MnFeGe (Pnma)

The starting structure is a guess, made by putting other elements into another crystal's structure, and relaxing or resizing it with learned potentials.

Method
PBEsol: plane-wave DFT (our DFT code), gave the structure
MACE-MPA-0: machine-learned potential, relaxed for itself
r2SCAN: meta-GGA DFT (VASP), at the PBEsol geometry
mBEEF: meta-GGA DFT (VASP), at the PBEsol geometry

Computing times, on virtual CPUs of a shared AMD EPYC server
Method | k-points | One run
PBEsol (our DFT code) | 5×9×4 | 93 s on 2 CPUs
r2SCAN (VASP) | 5×9×4 | not given
mBEEF (VASP) | 5×9×4 | not given
HSE06 (our DFT code) | 5×9×4 | 2.7 min on 12 CPUs
HISS (our DFT code) | 5×9×4 | 2.7 min on 12 CPUs
MACE-MPA-0 | n/a | under 1 s on 1 CPU
PBEsol+DMFT (w2dynamics) | 12×6×6 | not given
One run is the wall time to compute the 12-atom cell from scratch, at fixed geometry with those k-points, plus any analysis of its bands, orbitals and charges, which differs between methods. DMFT's k-points and times are for primitive cells, which can have fewer atoms, and one run covers its bands and all the iterations of its loop.

The formation energy's elemental references include antiferromagnetic fcc Mn. mBEEF is a meta-GGA that was fitted to molecules, solids and adsorption together. The density of states is a broadened average over interpolated bands, and can be 20% or more from the value at the Fermi level itself. Bulk MnFeGe was computed with parallel spins. At its relaxed geometry under PBEsol, the lower of two antiparallel starts ends about 60 meV per magnetic atom higher, and no other order was tried.

Structure
The crystal is orthorhombic (Pnma). Its primitive cell in POSCAR format:
MnFeGe
1.0
6.376 0 0
0 3.1815 0
0 0 7.4952
Mn Fe Ge
4 4 4
Direct
0.5562 0.25 0.6664
0.4438 0.75 0.3336
0.9438 0.75 0.1664
0.0562 0.25 0.8336
0.6246 0.25 0.07
0.3754 0.75 0.93
0.8754 0.75 0.57
0.1246 0.25 0.43
0.7443 0.25 0.367
0.2557 0.75 0.633
0.7557 0.75 0.867
0.2443 0.25 0.133

Properties
Formation energy (eV/atom): PBEsol gives −0.140, MACE-MPA-0 gives −0.126
Bulk modulus (GPa): PBEsol gives 171, MACE-MPA-0 gives 134
Density of states within 0.4 eV of E_F (states/eV per atom): PBEsol gives 0.59, r2SCAN gives 0.36, mBEEF gives 0.37
Shear modulus (GPa): PBEsol gives 64, MACE-MPA-0 gives 50

Stability
At 0 K, PBEsol finds no imaginary vibration at the zone centre.